Relaxed structures: P63/mmc Nb2AlC(0001) on Pnma Sb2Se3(101)

17 cells of Nb2AlC(0001) on 2 of Sb2Se3(101), with [5-4-10] along [010]; the film is strained by −1.1% and −4.5% in the plane and +2.1% along its normal. The learned potential PET-MAD placed the film on the substrate, for up to three pairs of terminations. DFT then relaxed up to 6 Å on each side of the interface, with the rest of the substrate held and the rest of the film rigid, and the same atoms of each slab alone.

The interface (34 Al, 34 C, 68 Nb, 48 Sb and 72 Se atoms), relaxed in r2SCAN+rVV10:
256
Lattice="7.983 0 0 0 16.7098 0 0 0 53.76" pbc="T T F"
Se 2.996 14.915 7.353
Se 6.988 14.915 7.353
Se 0.999 11.791 8.611
Se 4.99 11.791 8.611
Se 0.988 8.284 9.05
Se 4.98 8.284 9.05
Sb 1.002 14.415 9.011
Sb 4.993 14.415 9.011
Sb 2.983 6.592 9.511
Sb 6.975 6.592 9.511
Sb 2.994 11.035 10.438
Sb 6.986 11.035 10.438
Se 0.995 4.117 10.474
Se 4.986 4.117 10.474
Sb 2.987 1.997 11.089
Sb 6.978 1.997 11.089
Se 2.996 13.41 11.448
Se 6.988 13.41 11.448
Se 0.995 0.184 11.813
Se 4.987 0.184 11.813
Se 2.987 6.963 12.107
Se 6.979 6.963 12.107
Se 1.001 10.396 12.623
Se 4.993 10.396 12.623
Sb 0.987 5.099 12.853
Sb 4.979 5.099 12.853
Se 2.994 2.97 13.484
Se 6.985 2.97 13.484
Sb 0.998 12.845 13.5
Sb 4.989 12.845 13.5
Sb 0.998 0.626 14.464
Sb 4.989 0.626 14.464
Se 2.994 15.548 14.627
Se 6.985 15.548 14.627
Sb 2.994 9.497 14.965
Sb 6.985 9.497 14.965
Se 2.994 12.143 15.342
Se 6.985 12.143 15.342
Se 2.994 6.311 15.536
Se 6.985 6.311 15.536
Se 0.998 9.389 16.757
Se 4.989 9.389 16.757
Se 0.998 3.556 16.952
Se 4.989 3.556 16.952
Sb 0.998 6.202 17.329
Sb 4.989 6.202 17.329
Se 0.998 0.151 17.667
Se 4.989 0.151 17.667
Sb 2.994 15.073 17.83
Sb 6.985 15.073 17.83
Sb 2.994 2.855 18.794
Sb 6.985 2.855 18.794
Se 0.998 12.729 18.81
Se 4.989 12.729 18.81
Sb 2.994 10.597 19.425
Sb 6.985 10.597 19.425
Se 2.994 5.293 19.701
Se 6.985 5.293 19.701
Se 0.998 8.777 20.182
Se 4.989 8.777 20.182
Se 2.994 15.53 20.463
Se 6.985 15.53 20.463
Se 0.998 2.304 20.944
Se 4.989 2.304 20.944
Sb 0.998 13.71 21.22
Sb 4.989 13.71 21.22
Se 2.994 11.578 21.835
Se 6.985 11.578 21.835
Sb 0.998 4.742 21.851
Sb 4.989 4.742 21.851
Sb 0.998 9.234 22.815
Sb 4.989 9.234 22.815
Se 2.994 7.446 22.978
Se 6.985 7.446 22.978
Sb 2.994 1.395 23.316
Sb 6.985 1.395 23.316
Se 2.994 4.041 23.693
Se 6.985 4.041 23.693
Se 2.994 14.918 23.887
Se 6.985 14.918 23.887
Se 0.998 1.286 25.108
Se 4.989 1.286 25.108
Se 0.998 12.164 25.303
Se 4.989 12.164 25.303
Sb 0.998 14.809 25.68
Sb 4.989 14.809 25.68
Se 0.998 8.759 26.018
Se 4.989 8.759 26.018
Sb 2.994 6.971 26.181
Sb 6.985 6.971 26.181
Se 5.004 4.703 26.974
Se 1.009 4.733 27.076
Sb 2.994 11.462 27.145
Sb 6.985 11.462 27.145
Sb 3 2.089 28.048
Sb 6.992 2.23 28.048
Se 3.002 13.994 28.117
Se 6.929 13.979 28.203
Se 3 7.552 28.751
Se 6.992 7.571 28.786
Se 0.995 0.557 28.928
Se 5.01 0.575 28.931
Se 5.008 10.784 29.206
Sb 5.046 5.644 29.344
Se 1.031 11.018 29.251
Sb 0.978 5.729 29.428
Sb 0.991 13.474 29.853
Se 2.974 3.616 30.17
Se 6.964 3.666 30.183
Sb 4.867 13.095 30.199
Sb 4.299 1.909 32.141
Sb 1.067 1.986 32.186
Sb 2.655 8.569 32.164
Sb 7.569 9.598 32.178
Se 3.248 11.749 32.377
Se 6.705 12.709 32.407
Se 3.649 15.135 32.442
Se 4.061 5.678 32.522
Se 7.291 6.429 32.468
Se 7.005 15.992 32.457
Nb 4.586 13.191 34.276
Nb 5.975 5.375 34.443
Nb 4.081 10.219 34.405
Nb 7.412 14.194 34.425
Nb 5.087 16.175 34.411
Nb 7.893 0.443 34.501
Nb 2.703 1.393 34.486
Nb 0.356 3.361 34.529
Nb 3.184 4.311 34.459
Nb 0.823 6.295 34.514
Nb 3.635 7.308 34.525
Nb 6.464 8.275 34.483
Nb 1.286 9.294 34.52
Nb 6.909 11.206 34.508
Nb 1.772 12.207 34.496
Nb 2.248 15.158 34.529
Nb 5.56 2.383 34.555
C 4.873 4.008 35.734
C 0.184 7.942 35.728
C 5.803 9.919 35.742
C 3.466 11.891 35.686
C 6.273 12.879 35.696
C 1.135 13.832 35.743
C 3.959 14.824 35.694
C 6.765 15.809 35.742
C 1.614 0.074 35.779
C 4.438 1.069 35.757
C 7.262 2.054 35.799
C 2.065 3.002 35.761
C 7.709 5.019 35.765
C 2.558 5.965 35.757
C 5.356 6.949 35.76
C 3.006 8.954 35.767
C 0.649 10.916 35.77
Nb 6.145 0.724 37.046
Nb 3.787 2.686 37.041
Nb 6.598 3.707 37.032
Nb 1.446 4.669 37.032
Nb 4.247 5.629 37.034
Nb 7.062 6.634 37.039
Nb 1.899 7.616 37.034
Nb 4.723 8.599 37.024
Nb 7.523 9.58 37.034
Nb 2.368 10.575 37.031
Nb 5.176 11.562 36.988
Nb 0.013 12.546 37.026
Nb 2.85 13.515 37.012
Nb 5.657 14.485 36.987
Nb 0.495 15.471 37.033
Nb 3.329 16.455 37.036
Nb 0.976 1.716 37.056
Al 7.837 0.383 39.312
Al 2.672 1.365 39.312
Al 5.49 2.348 39.312
Al 0.324 3.331 39.312
Al 3.142 4.314 39.312
Al 5.959 5.297 39.312
Al 0.794 6.28 39.312
Al 3.611 7.263 39.312
Al 6.429 8.246 39.312
Al 1.263 9.229 39.312
Al 4.081 10.212 39.312
Al 6.898 11.195 39.312
Al 1.733 12.178 39.312
Al 4.55 13.161 39.312
Al 7.368 14.144 39.312
Al 2.203 15.127 39.312
Al 5.02 16.11 39.312
Nb 6.122 0.716 41.582
Nb 0.956 1.699 41.582
Nb 3.774 2.682 41.582
Nb 6.591 3.665 41.582
Nb 1.426 4.648 41.582
Nb 4.243 5.631 41.582
Nb 7.061 6.614 41.582
Nb 1.895 7.596 41.582
Nb 4.713 8.579 41.582
Nb 7.53 9.562 41.582
Nb 2.365 10.545 41.582
Nb 5.183 11.528 41.582
Nb 0.017 12.511 41.582
Nb 2.835 13.494 41.582
Nb 5.652 14.477 41.582
Nb 0.487 15.46 41.582
Nb 3.304 16.443 41.582
C 1.586 0.069 42.87
C 4.403 1.052 42.87
C 7.221 2.034 42.87
C 2.055 3.017 42.87
C 4.873 4 42.87
C 7.69 4.983 42.87
C 2.525 5.966 42.87
C 5.342 6.949 42.87
C 0.177 7.932 42.87
C 2.994 8.915 42.87
C 5.812 9.898 42.87
C 0.647 10.881 42.87
C 3.464 11.864 42.87
C 6.282 12.847 42.87
C 1.116 13.83 42.87
C 3.934 14.812 42.87
C 6.751 15.795 42.87
Nb 7.854 0.406 44.14
Nb 2.688 1.389 44.14
Nb 5.506 2.371 44.14
Nb 0.34 3.354 44.14
Nb 3.158 4.337 44.14
Nb 5.975 5.32 44.14
Nb 0.81 6.303 44.14
Nb 3.627 7.286 44.14
Nb 6.445 8.269 44.14
Nb 1.28 9.252 44.14
Nb 4.097 10.235 44.14
Nb 6.915 11.218 44.14
Nb 1.749 12.201 44.14
Nb 4.567 13.184 44.14
Nb 7.384 14.167 44.14
Nb 2.219 15.149 44.14
Nb 5.036 16.133 44.14
Al 6.151 0.736 46.401
Al 0.985 1.719 46.401
Al 3.803 2.702 46.401
Al 6.62 3.685 46.401
Al 1.455 4.668 46.401
Al 4.272 5.651 46.401
Al 7.09 6.634 46.401
Al 1.925 7.617 46.401
Al 4.742 8.6 46.401
Al 7.56 9.583 46.401
Al 2.394 10.566 46.401
Al 5.212 11.549 46.401
Al 0.046 12.531 46.401
Al 2.864 13.514 46.401
Al 5.681 14.497 46.401
Al 0.516 15.48 46.401
Al 3.333 16.463 46.401

The strained slab of P63/mmc Nb2AlC(0001) alone (34 Al, 34 C and 68 Nb atoms), relaxed in r2SCAN+rVV10:
136
Lattice="7.983 0 0 0 16.7098 0 0 0 25.6" pbc="T T F"
Nb 7.883 0.426 6.852
Nb 2.718 1.409 6.851
Nb 5.535 2.391 6.851
Nb 0.37 3.374 6.85
Nb 3.188 4.357 6.851
Nb 6.005 5.34 6.851
Nb 0.839 6.323 6.852
Nb 3.657 7.306 6.852
Nb 6.475 8.289 6.851
Nb 1.31 9.272 6.852
Nb 4.126 10.255 6.851
Nb 6.944 11.238 6.851
Nb 1.779 12.221 6.852
Nb 4.596 13.204 6.852
Nb 7.414 14.187 6.851
Nb 2.248 15.17 6.851
Nb 5.066 16.152 6.851
C 1.615 0.093 8.086
C 4.433 1.076 8.086
C 7.25 2.059 8.086
C 2.085 3.042 8.086
C 4.902 4.024 8.086
C 7.72 5.007 8.086
C 2.554 5.99 8.086
C 5.372 6.973 8.087
C 0.207 7.956 8.087
C 3.024 8.939 8.087
C 5.841 9.922 8.086
C 0.676 10.905 8.086
C 3.494 11.888 8.086
C 6.312 12.871 8.086
C 1.146 13.854 8.086
C 3.963 14.837 8.087
C 6.781 15.82 8.086
Nb 6.146 0.746 9.375
Nb 0.981 1.729 9.375
Nb 3.798 2.712 9.375
Nb 6.615 3.695 9.375
Nb 1.45 4.678 9.375
Nb 4.268 5.66 9.375
Nb 7.085 6.643 9.375
Nb 1.92 7.626 9.375
Nb 4.737 8.609 9.375
Nb 7.555 9.592 9.375
Nb 2.389 10.575 9.375
Nb 5.207 11.558 9.375
Nb 0.042 12.541 9.375
Nb 2.859 13.524 9.375
Nb 5.676 14.507 9.375
Nb 0.511 15.49 9.375
Nb 3.329 16.473 9.375
Al 7.854 0.394 11.656
Al 2.688 1.377 11.656
Al 5.506 2.36 11.656
Al 0.34 3.343 11.656
Al 3.158 4.326 11.656
Al 5.976 5.309 11.656
Al 0.81 6.292 11.656
Al 3.627 7.274 11.656
Al 6.445 8.257 11.656
Al 1.28 9.24 11.656
Al 4.097 10.223 11.656
Al 6.915 11.206 11.656
Al 1.749 12.189 11.656
Al 4.567 13.172 11.656
Al 7.384 14.155 11.656
Al 2.219 15.138 11.656
Al 5.036 16.121 11.656
Nb 6.138 0.727 13.926
Nb 0.973 1.71 13.926
Nb 3.79 2.693 13.926
Nb 6.608 3.676 13.926
Nb 1.442 4.659 13.926
Nb 4.26 5.642 13.926
Nb 7.077 6.625 13.926
Nb 1.912 7.608 13.926
Nb 4.729 8.591 13.926
Nb 7.547 9.574 13.926
Nb 2.381 10.557 13.926
Nb 5.199 11.54 13.926
Nb 0.033 12.523 13.926
Nb 2.851 13.505 13.926
Nb 5.668 14.488 13.926
Nb 0.503 15.471 13.926
Nb 3.321 16.454 13.926
C 1.602 0.08 15.213
C 4.42 1.063 15.213
C 7.237 2.046 15.213
C 2.072 3.029 15.213
C 4.889 4.012 15.213
C 7.707 4.995 15.213
C 2.541 5.978 15.213
C 5.359 6.96 15.213
C 0.193 7.943 15.213
C 3.011 8.926 15.213
C 5.828 9.909 15.213
C 0.663 10.892 15.213
C 3.48 11.875 15.213
C 6.298 12.858 15.213
C 1.132 13.841 15.213
C 3.95 14.824 15.213
C 6.767 15.807 15.213
Nb 7.87 0.417 16.484
Nb 2.705 1.4 16.484
Nb 5.522 2.383 16.484
Nb 0.357 3.366 16.484
Nb 3.174 4.349 16.484
Nb 5.992 5.332 16.484
Nb 0.826 6.314 16.484
Nb 3.644 7.298 16.484
Nb 6.461 8.28 16.484
Nb 1.296 9.263 16.484
Nb 4.113 10.246 16.484
Nb 6.931 11.229 16.484
Nb 1.765 12.212 16.484
Nb 4.583 13.195 16.484
Nb 7.4 14.178 16.484
Nb 2.235 15.161 16.484
Nb 5.052 16.144 16.484
Al 6.167 0.748 18.745
Al 1.002 1.731 18.745
Al 3.819 2.714 18.745
Al 6.637 3.696 18.745
Al 1.471 4.679 18.745
Al 4.289 5.662 18.745
Al 7.106 6.645 18.745
Al 1.941 7.628 18.745
Al 4.758 8.611 18.745
Al 7.576 9.594 18.745
Al 2.41 10.577 18.745
Al 5.228 11.56 18.745
Al 0.062 12.543 18.745
Al 2.88 13.526 18.745
Al 5.697 14.509 18.745
Al 0.532 15.492 18.745
Al 3.35 16.475 18.745
